Relaxed structures from a DFT study of interstitial O near the interface of amorphous SiO2 on amorphous InGaZnO4

They can include metastable forms and reference structures, such as a clean host or a free molecule. Learned potentials proposed many of the starting structures, and made any amorphous part.

A periodic cell (Ga20In20O151Si35Zn20, charge +2), relaxed in HSE06:
246
Lattice="11 0 0 0 11 0 0 0 26.3236" pbc="T T T"
Si 9.376 10.024 0.074
O 7.692 9.941 0.195
O 6.829 1.857 0.344
O 9.855 0.489 0.385
O 1.598 7.668 0.417
O 4.788 3.689 0.483
Zn 8.901 2.072 0.556
Ga 6.346 0.143 0.734
O 2.191 2.641 0.747
O 9.8 6.059 0.793
O 2.246 10.589 0.776
In 5.484 5.779 0.874
O 6.859 7.326 1.039
O 10.055 8.974 1.148
O 0.278 4.645 1.607
In 8.768 7.492 1.925
Zn 3.583 3.506 1.963
Ga 0.875 8.652 1.984
In 1.805 1.036 2.162
O 8.735 3.137 2.186
O 1.173 5.231 2.219
O 6.062 10.781 2.489
O 4.383 5.358 2.614
Zn 4.619 9.381 2.787
O 2.592 8.412 2.868
Ga 10.244 3.446 3.061
O 10.818 7.395 3.124
O 0.707 10.253 3.107
O 0.267 1.992 3.236
O 5.766 2.806 3.175
O 3.481 10.886 3.334
O 2.967 2.46 3.448
Zn 7.62 2.373 3.54
O 8.136 8.51 3.636
Zn 3.589 6.925 3.691
Ga 5.554 4.517 3.849
Zn 7.368 10.252 3.899
O 7.032 5.57 3.974
In 4.971 1.107 4.085
O 5.085 8.123 4.222
Ga 2.196 9.851 4.167
O 8.508 0.79 4.297
Zn 0.586 5.939 4.338
O 10.226 4.51 4.531
In 10.608 0.592 4.69
Zn 6.8 7.384 4.848
In 9.849 8.207 4.846
O 2.396 6.108 4.943
Ga 2.534 2.202 5.237
O 6.057 10.761 5.271
O 1.71 0.557 5.385
O 7.215 3.07 5.527
O 4.73 4.57 5.479
In 8.229 4.925 5.598
O 2.651 9.014 5.711
O 10.633 9.807 5.755
O 4.246 1.892 5.931
O 8.549 6.958 5.873
Zn 4.955 9.229 6.017
O 0.18 6.995 6.094
O 1.827 3.586 6.243
O 10.098 1.835 6.335
Ga 3.129 4.985 6.319
In 7.946 1.252 6.435
Zn 10.856 3.609 6.503
Ga 1.891 7.555 6.56
Ga 5.56 3.444 6.757
O 6.196 7.916 6.979
O 9.464 4.781 7.315
O 8.201 10.432 7.344
In 1.968 10.477 7.274
O 2.991 6.393 7.465
O 6.108 1.78 7.633
O 6.648 4.845 7.568
Ga 10.014 6.614 7.552
Zn 10.053 9.788 7.647
O 4.193 10.115 7.622
Ga 4.476 0.921 7.717
O 3.97 3.89 7.919
Ga 7.505 8.829 7.902
O 2.703 1.278 8.115
O 1.53 8.603 8.164
O 9.204 8.102 8.277
Zn 10.329 1.618 8.442
Zn 5.679 6.62 8.416
O 8.463 2.209 8.458
Ga 2.378 3.012 8.512
O 0.302 10.967 8.492
O 0.53 3.252 8.728
Ga 7.91 3.992 8.675
O 0.372 6.131 8.78
In 2.272 6.972 9.431
Ga 6.727 1.482 9.464
O 4.325 7.632 9.522
O 6.842 9.166 9.6
O 4.962 0.712 9.707
Ga 10.761 4.673 9.687
In 4.735 9.602 9.801
O 6.57 3.309 9.927
Zn 4.781 4.08 9.898
O 8.928 4.897 9.928
Zn 0.897 9.667 10.073
O 3.082 2.995 10.28
O 6.284 6.128 10.399
O 3.48 5.541 10.582
O 7.628 0.726 10.846
O 2.827 10.124 10.784
O 10.273 10.382 10.889
In 8.322 9.702 10.962
In 3.123 1.115 11.093
O 1.367 7.99 11.098
Ga 7.918 5.841 11.231
O 0.519 4.969 11.334
Ga 4.774 6.725 11.328
O 9.753 2.501 11.452
Zn 2.345 4.28 11.559
O 8.956 7.28 11.683
Ga 10.575 0.903 11.93
In 7.736 2.61 11.895
O 1.27 1.607 12.041
O 4.767 8.501 12.044
O 5.699 2.486 12.344
In 0.125 6.912 12.376
Zn 10.546 3.841 12.635
O 7.58 4.618 12.563
In 2.708 8.906 12.777
O 7.585 9.499 12.875
O 3.603 1.139 13.132
O 4.582 5.719 13.064
O 2.207 6.86 13.388
O 9.923 0.039 13.479
O 2.475 4.179 13.479
Ga 5.769 9.195 13.542
Si 5.127 1.545 13.564
Zn 8.513 7.892 13.563
O 5.937 0.14 13.683
O 10.23 5.501 13.656
O 10.406 8.383 13.72
O 1.37 10.126 13.755
Zn 7.908 0.176 13.945
In 5.971 4.245 13.919
Si 3.141 5.63 13.907
In 1.913 2.089 14.057
O 8.24 2.103 14.051
O 10.864 2.696 14.158
Si 10.848 9.868 14.184
O 6.654 7.744 14.403
O 4.103 9.207 14.514
O 5.153 2.559 14.789
Si 9.488 2.563 15.011
Si 9.778 5.47 15.21
O 8.672 6.658 15.421
O 6.388 5.306 15.548
O 3.474 5.647 15.482
O 9.123 4.041 15.569
Si 7.025 6.738 15.636
O 10.41 10.018 15.752
O 2.098 2.015 16.023
O 0.07 5.73 16.122
Si 4.087 9.684 16.083
O 9.766 1.555 16.235
O 5.421 10.572 16.28
O 7.93 10.799 16.411
O 2.783 10.521 16.485
Si 9.541 0.018 16.672
Si 3.633 5.123 17.015
O 4.412 3.734 17.077
O 6.683 7.422 17.05
O 4.244 8.448 17.09
Si 6.548 0.185 17.234
Si 2.496 0.981 17.16
O 6.333 1.777 17.401
O 2.128 4.986 17.611
Si 0.625 5.566 17.616
Si 4.983 2.518 17.943
Si 5.29 7.503 17.873
O 3.817 1.403 18.014
O 4.498 6.109 17.967
O 1.314 0.841 18.25
O 9.913 10.791 18.214
O 0.623 7.052 18.262
O 10.64 4.608 18.476
O 6.553 10.516 18.705
Si 10.949 0.714 19.064
O 10.178 2.117 19.255
O 5.758 8.082 19.32
O 5.369 3.08 19.422
O 2.651 8.2 19.567
Si 10.38 3.63 19.726
Si 1.221 7.45 19.69
Si 5.935 9.605 19.878
O 4.428 10.012 20.328
O 3.107 3.979 20.407
O 0.255 0.073 20.507
O 1.455 6.108 20.547
O 0.227 8.441 20.488
O 9.094 4.115 20.607
O 0.628 3.643 20.743
Si 4.684 3.826 20.656
Si 3.385 8.895 20.835
O 5.227 5.339 20.883
Si 1.816 4.645 21.076
O 6.812 9.742 21.222
Si 0.659 9.76 21.333
O 4.086 7.707 21.713
O 2.238 9.652 21.686
O 4.91 2.975 22.018
Si 5.05 6.456 22.026
Si 8.788 3.909 22.169
O 6.541 6.979 22.311
O 7.498 2.991 22.392
O 2.019 4.812 22.675
O 10.902 9.788 22.747
Si 6.812 10.325 22.741
O 6.102 0.777 22.818
O 8.986 7.989 22.787
Si 6.103 2.372 22.908
O 10.061 3.264 22.934
O 8.523 5.344 22.939
Si 7.905 6.849 23.109
O 8.388 10.56 23.099
O 4.449 5.698 23.369
Si 9.49 9.426 23.379
O 6.16 9.325 23.81
Si 3 5.179 23.878
O 5.863 2.84 24.448
Si 10.603 3.473 24.435
O 10.812 5.082 24.724
O 2.4 6.482 24.726
O 7.634 6.892 24.727
O 0.847 2.515 24.773
O 3.033 3.876 24.845
O 2.963 9.223 25.041
O 9.716 9.311 24.981
O 3.098 1.094 25.12
Si 2.328 2.517 25.44
O 9.317 3.226 25.415
In 8.713 5.256 25.515
In 6.336 8.436 25.594
Si 2.888 7.737 25.684
Zn 0.452 6.358 25.943
Si 3.271 10.629 25.861
Si 6.082 3.158 25.997
O 6.948 4.53 26.237
O 4.399 7.351 26.212
O 4.856 10.393 26.297

A periodic cell (Ga20In20O151Si35Zn20, charge +2, net moment 2 μB), relaxed in HSE06:
246
Lattice="11 0 0 0 11 0 0 0 26.3236" pbc="T T T"
Si 9.399 10.059 0.08
O 7.715 9.956 0.186
O 9.871 0.534 0.349
O 6.852 1.88 0.371
O 1.558 7.709 0.39
Zn 8.931 2.12 0.55
O 4.786 3.69 0.467
O 9.65 6.276 0.603
Ga 6.374 0.155 0.725
O 2.248 2.599 0.756
In 5.446 5.804 0.84
O 2.32 10.595 0.778
O 6.713 7.433 1.061
O 10.06 9.054 1.204
O 0.534 4.54 1.597
In 8.676 7.569 1.826
O 1.527 5.106 1.942
Zn 3.666 3.44 1.983
Ga 0.866 8.624 2.003
In 1.852 1.006 2.172
O 8.803 3.153 2.217
O 6.07 10.778 2.477
O 4.41 5.351 2.612
Zn 4.651 9.35 2.774
O 2.615 8.383 2.858
O 10.858 7.365 3.131
O 0.744 10.235 3.12
O 5.769 2.8 3.166
Ga 10.245 3.345 3.209
O 0.335 1.958 3.296
O 3.516 10.847 3.361
O 3.008 2.42 3.469
Zn 7.621 2.377 3.53
O 8.13 8.503 3.612
Zn 3.605 6.906 3.697
Ga 5.568 4.517 3.848
Zn 7.396 10.259 3.874
O 7.048 5.556 4.001
In 4.989 1.093 4.097
O 5.093 8.119 4.247
Ga 2.229 9.803 4.168
O 8.542 0.794 4.269
Zn 0.58 5.965 4.368
O 10.272 4.503 4.58
In 10.635 0.544 4.715
Zn 6.817 7.378 4.831
In 9.848 8.182 4.805
O 2.402 6.021 4.89
Ga 2.548 2.17 5.253
O 6.111 10.766 5.277
O 1.731 0.526 5.412
O 7.225 3.044 5.516
O 4.742 4.548 5.481
In 8.194 4.923 5.657
O 2.653 8.979 5.723
O 10.612 9.766 5.76
O 4.262 1.87 5.948
O 8.562 6.958 5.875
Zn 4.99 9.224 6.025
O 0.191 6.991 6.106
O 10.102 1.82 6.331
O 1.849 3.546 6.282
Ga 3.134 4.968 6.304
In 7.946 1.226 6.421
Zn 10.866 3.594 6.532
Ga 1.879 7.56 6.603
Ga 5.562 3.421 6.762
O 6.212 7.906 6.999
O 9.475 4.776 7.331
In 1.994 10.466 7.291
O 8.209 10.434 7.381
O 2.981 6.371 7.454
O 6.123 1.766 7.64
O 6.677 4.822 7.551
Ga 10.018 6.611 7.556
O 4.209 10.103 7.62
Ga 4.492 0.908 7.74
Zn 10.06 9.772 7.654
O 3.992 3.881 7.927
Ga 7.516 8.824 7.923
O 2.719 1.264 8.145
O 1.541 8.599 8.191
O 9.211 8.091 8.295
Zn 10.332 1.599 8.444
Zn 5.69 6.628 8.436
O 8.474 2.197 8.464
Ga 2.384 3.007 8.495
O 0.313 10.954 8.488
O 0.53 3.243 8.729
Ga 7.919 3.976 8.689
O 0.38 6.125 8.784
In 2.275 6.954 9.446
Ga 6.75 1.466 9.465
O 4.319 7.626 9.526
O 6.847 9.148 9.621
O 4.978 0.698 9.715
Ga 10.763 4.666 9.689
In 4.744 9.592 9.826
O 6.576 3.297 9.929
Zn 4.783 4.063 9.903
O 8.93 4.897 9.935
Zn 0.897 9.661 10.08
O 3.078 2.993 10.275
O 6.281 6.119 10.398
O 3.481 5.532 10.589
O 2.828 10.12 10.79
O 7.635 0.716 10.861
O 10.274 10.382 10.889
In 8.327 9.689 10.982
In 3.112 1.113 11.086
O 1.366 7.986 11.105
Ga 7.918 5.841 11.235
O 0.519 4.969 11.337
Ga 4.773 6.715 11.337
O 9.747 2.505 11.452
Zn 2.342 4.269 11.561
O 8.947 7.286 11.688
Ga 10.567 0.906 11.928
In 7.73 2.607 11.901
O 1.262 1.609 12.039
O 4.766 8.497 12.045
O 5.691 2.492 12.345
In 0.122 6.912 12.383
Zn 10.542 3.843 12.635
O 7.573 4.619 12.566
In 2.701 8.906 12.781
O 7.583 9.496 12.894
O 3.594 1.141 13.126
O 4.577 5.717 13.07
O 2.202 6.859 13.392
O 9.914 0.042 13.477
O 2.469 4.177 13.482
Ga 5.762 9.195 13.547
Si 5.116 1.546 13.561
Zn 8.507 7.888 13.577
O 5.927 0.142 13.674
O 10.221 5.504 13.656
O 10.401 8.386 13.722
O 1.362 10.131 13.756
In 5.965 4.241 13.924
Si 3.135 5.628 13.91
Zn 7.897 0.177 13.959
In 1.905 2.086 14.058
O 8.231 2.105 14.053
O 10.857 2.699 14.158
Si 10.84 9.872 14.184
O 6.635 7.739 14.409
O 4.089 9.213 14.512
O 5.14 2.556 14.789
Si 9.48 2.568 15.01
Si 9.77 5.474 15.21
O 8.661 6.661 15.418
O 3.467 5.645 15.485
O 9.114 4.046 15.568
O 6.383 5.3 15.555
Si 7.012 6.735 15.641
O 10.399 10.024 15.751
O 2.082 2.011 16.025
O 0.06 5.737 16.122
Si 4.071 9.688 16.082
O 9.758 1.561 16.234
O 5.405 10.581 16.268
O 7.916 10.809 16.39
O 2.766 10.52 16.495
Si 9.527 0.025 16.667
Si 3.62 5.123 17.019
O 4.402 3.736 17.085
O 6.674 7.416 17.057
O 4.24 8.452 17.086
Si 6.534 0.19 17.222
Si 2.476 0.982 17.168
O 6.318 1.78 17.396
O 2.114 4.98 17.61
Si 0.613 5.567 17.618
Si 4.969 2.517 17.948
Si 5.279 7.506 17.876
O 3.8 1.404 18.017
O 4.48 6.116 17.969
O 9.886 10.802 18.211
O 1.289 0.85 18.255
O 0.62 7.054 18.262
O 10.62 4.612 18.472
O 6.546 10.513 18.687
Si 10.92 0.722 19.068
O 10.15 2.126 19.267
O 5.746 8.09 19.321
O 5.363 3.069 19.428
O 2.643 8.231 19.555
Si 10.357 3.643 19.729
Si 1.232 7.447 19.687
Si 5.935 9.615 19.873
O 4.431 10.029 20.333
O 3.083 3.906 20.41
O 0.213 0.059 20.503
O 1.506 6.097 20.519
O 0.228 8.417 20.503
O 9.085 4.151 20.62
O 0.606 3.654 20.739
Si 4.664 3.812 20.658
Si 3.373 8.921 20.829
O 5.15 5.347 20.856
Si 1.815 4.628 21.068
O 6.831 9.772 21.202
Si 0.639 9.753 21.331
O 4.056 7.727 21.708
O 2.223 9.682 21.673
O 4.927 2.993 22.032
Si 5.012 6.465 22.002
Si 8.79 3.934 22.185
O 6.522 6.975 22.221
O 7.518 2.99 22.394
O 2.015 4.802 22.665
O 10.884 9.77 22.746
Si 6.81 10.335 22.73
O 6.109 0.789 22.819
O 8.954 7.984 22.828
Si 6.12 2.384 22.915
O 10.074 3.308 22.943
O 8.482 5.359 22.977
Si 7.83 6.87 23.105
O 8.378 10.554 23.134
O 4.43 5.718 23.358
Si 9.481 9.418 23.404
O 6.128 9.319 23.76
Si 2.974 5.207 23.874
Si 10.617 3.521 24.448
O 5.899 2.852 24.458
O 10.833 5.12 24.723
O 2.359 6.53 24.67
O 7.476 6.902 24.699
O 0.846 2.546 24.806
O 3.022 3.913 24.859
O 2.96 9.25 25.012
O 9.75 9.307 25.003
O 3.109 1.11 25.087
Si 2.342 2.531 25.444
O 9.315 3.271 25.409
In 8.663 5.292 25.44
Si 2.842 7.759 25.649
In 6.246 8.484 25.576
Si 3.297 10.648 25.83
Zn 0.282 6.537 25.892
Si 6.1 3.173 26.009
O 4.337 7.353 26.188
O 4.899 10.406 26.238
O 6.949 4.549 26.274

A periodic cell (Ga20In20O150Si35Zn20), relaxed in r2SCAN:
245
Lattice="11 0 0 0 11 0 0 0 26.3236" pbc="T T T"
O 6.865 4.489 -0.002
O 7.56 9.689 0.086
Si 9.207 10.009 0.17
O 4.541 10.02 0.337
O 6.691 1.9 0.416
O 4.596 3.736 0.537
O 1.477 7.397 0.52
Zn 8.784 2.386 0.737
O 2.112 2.481 0.715
Zn 0.358 5.759 0.657
O 1.837 10.349 0.78
O 8.976 0.465 0.879
In 5.393 5.756 0.908
Ga 6.956 0.209 0.976
O 9.445 6.051 0.985
O 6.506 7.478 1.234
O 9.967 8.994 1.165
Zn 2.98 3.887 1.94
Ga 0.899 8.717 1.89
In 8.51 7.548 1.977
In 1.855 0.981 2.176
O 1.057 4.738 2.229
O 9.024 3.303 2.353
Zn 4.651 9.389 2.381
O 6.22 10.84 2.566
O 4.315 5.38 2.671
O 2.651 8.444 2.787
Ga 10.711 3.641 2.959
O 10.903 7.478 3.086
O 3.531 10.906 3.115
O 6.069 2.927 3.154
O 0.718 10.242 3.176
O 0.389 1.983 3.283
O 3.112 2.518 3.359
Zn 3.684 7.018 3.647
Zn 7.879 2.496 3.667
O 8.162 8.647 3.735
In 4.988 1.265 3.761
Ga 5.626 4.592 3.787
O 7.123 5.687 3.886
Zn 0.815 5.971 3.945
O 5.162 8.243 4.082
Ga 2.317 9.851 4.087
Zn 7.278 10.314 4.199
O 8.521 0.818 4.441
O 10.416 4.571 4.57
In 10.691 0.602 4.691
Zn 6.832 7.432 4.846
In 9.989 8.261 4.804
O 2.469 6.205 4.908
Ga 2.626 2.269 5.14
O 1.91 0.576 5.306
O 5.731 10.897 5.341
In 8.457 5.02 5.43
O 4.904 4.78 5.469
O 7.366 3.207 5.627
O 4.444 2.15 5.693
O 2.745 9.027 5.663
O 10.792 9.843 5.812
O 8.637 7.039 5.894
Zn 4.859 9.087 5.901
O 0.234 7.033 6.089
O 1.966 3.638 6.186
Ga 3.239 5.058 6.246
O 10.299 1.906 6.328
Zn 10.984 3.735 6.396
In 8.152 1.407 6.545
Ga 1.93 7.572 6.496
Ga 5.673 3.553 6.724
O 6.22 7.889 6.867
Ga 4.767 0.763 6.964
O 8.249 10.406 7.123
In 2.067 10.527 7.235
O 9.529 4.828 7.312
O 3.063 6.443 7.423
Ga 10.059 6.683 7.518
O 6.184 1.743 7.649
Zn 10.111 9.866 7.649
O 4.326 10.074 7.576
O 6.68 4.918 7.671
O 3.041 1.294 7.823
Ga 7.551 8.825 7.76
O 4.097 3.976 7.869
O 1.629 8.653 8.152
O 9.254 8.177 8.303
Zn 10.514 1.728 8.407
Ga 2.579 2.952 8.388
Zn 5.723 6.605 8.364
O 0.415 0.044 8.472
O 8.643 2.279 8.451
Ga 8.016 4.023 8.626
O 0.724 3.297 8.679
O 0.406 6.196 8.784
In 2.337 6.965 9.386
Ga 6.593 1.431 9.513
O 4.403 7.615 9.496
O 6.87 9.173 9.451
Ga 10.856 4.678 9.624
In 4.75 9.615 9.692
Zn 4.87 4.128 9.818
O 6.638 3.283 9.909
O 9.012 4.868 9.947
O 5.018 0.624 10.035
Zn 0.977 9.637 9.983
O 3.189 2.964 10.199
O 6.336 6.115 10.418
O 3.533 5.528 10.559
O 7.742 0.72 10.765
In 8.382 9.631 10.792
O 2.816 10.096 10.758
O 10.344 10.32 10.812
In 3.221 1.091 11.079
O 1.412 7.964 11.07
Ga 7.981 5.838 11.207
O 0.588 4.943 11.303
Ga 4.817 6.719 11.316
O 9.844 2.495 11.391
Zn 2.408 4.215 11.477
O 9.017 7.289 11.628
Ga 10.636 0.87 11.805
In 7.806 2.653 11.769
O 1.329 1.587 11.989
O 4.774 8.475 12.048
In 0.166 6.881 12.33
O 5.776 2.484 12.366
Zn 10.624 3.817 12.598
O 7.658 4.628 12.56
In 2.713 8.904 12.717
O 7.575 9.468 12.706
O 3.657 1.115 13.148
O 4.61 5.705 13.064
O 9.962 0.033 13.374
O 2.499 4.144 13.418
O 2.216 6.84 13.372
Zn 8.528 7.924 13.488
Ga 5.771 9.204 13.506
Zn 7.956 0.188 13.6
Si 5.181 1.534 13.576
O 10.259 5.48 13.629
O 5.989 0.118 13.688
O 10.421 8.368 13.679
O 1.39 10.126 13.766
O 8.259 2.078 13.947
In 6.025 4.219 13.885
Si 3.15 5.6 13.87
In 1.934 2.051 14.012
O 10.886 2.681 14.145
Si 10.851 9.863 14.133
O 6.712 7.809 14.393
O 4.096 9.225 14.508
O 5.206 2.541 14.812
Si 9.476 2.532 14.945
Si 9.762 5.437 15.17
O 8.676 6.64 15.414
O 9.072 4.011 15.492
O 6.353 5.347 15.509
O 3.423 5.612 15.466
Si 7.029 6.763 15.614
O 10.343 10.011 15.682
O 2.15 2.068 15.988
O 0.038 5.641 16.127
Si 4.051 9.709 16.073
O 9.704 1.532 16.19
O 5.372 10.612 16.296
O 2.741 10.548 16.5
O 7.89 10.737 16.526
Si 9.493 10.993 16.643
Si 3.597 5.106 17
O 6.647 7.437 17.032
Si 2.485 1.033 17.147
O 4.414 3.738 17.068
O 4.199 8.472 17.094
Si 6.505 0.179 17.274
O 6.332 1.782 17.425
O 2.099 4.942 17.626
Si 0.576 5.484 17.628
Si 4.981 2.531 17.949
O 4.454 6.115 17.943
Si 5.249 7.511 17.858
O 3.801 1.424 18.031
O 1.266 0.995 18.211
O 9.957 10.757 18.164
O 0.545 6.972 18.281
O 10.591 4.524 18.496
O 6.418 10.537 18.763
Si 10.922 0.726 19.034
O 10.037 2.061 19.306
O 5.704 8.069 19.322
O 5.372 3.112 19.422
O 2.566 8.067 19.634
Si 1.11 7.359 19.73
Si 10.327 3.57 19.776
Si 5.821 9.587 19.918
O 0.3 0.032 20.434
O 3.116 4.052 20.375
O 4.293 9.935 20.359
O 0.114 8.389 20.486
O 1.269 6.01 20.6
O 0.653 3.476 20.686
Si 4.691 3.873 20.653
O 9.123 4.147 20.731
O 5.265 5.375 20.887
Si 3.287 8.795 20.897
Si 1.764 4.555 21.073
Si 0.564 9.718 21.313
O 6.676 9.732 21.279
O 2.122 9.538 21.739
O 4.015 7.639 21.788
O 4.909 3.033 22.018
Si 5.002 6.4 22.107
Si 8.794 3.995 22.309
O 6.466 6.982 22.45
O 7.494 3.073 22.534
O 1.942 4.641 22.668
O 10.734 9.859 22.669
O 6.01 0.843 22.804
Si 6.648 10.355 22.797
Si 6.062 2.435 22.974
O 10.116 3.422 23.045
O 8.516 5.435 23.102
O 8.878 8.073 23.105
O 8.221 10.615 23.157
Si 7.789 6.907 23.334
O 4.369 5.535 23.361
Si 9.398 9.578 23.478
Si 2.922 4.967 23.89
O 5.94 9.398 23.864
O 5.741 2.855 24.508
Si 10.546 3.378 24.61
O 2.964 3.571 24.742
O 2.289 6.216 24.723
O 0.709 2.272 24.828
O 7.418 6.891 24.916
O 9.825 9.812 25.03
O 2.723 8.973 25.083
O 2.96 0.793 25.22
O 10.848 4.862 25.237
Si 2.234 2.27 25.43
O 9.117 3.066 25.354
In 8.66 5.25 25.61
Si 2.659 7.455 25.7
In 5.93 8.478 25.687
Si 3.038 10.318 25.988
Si 5.901 3.17 26.081
O 4.215 7.152 26.161
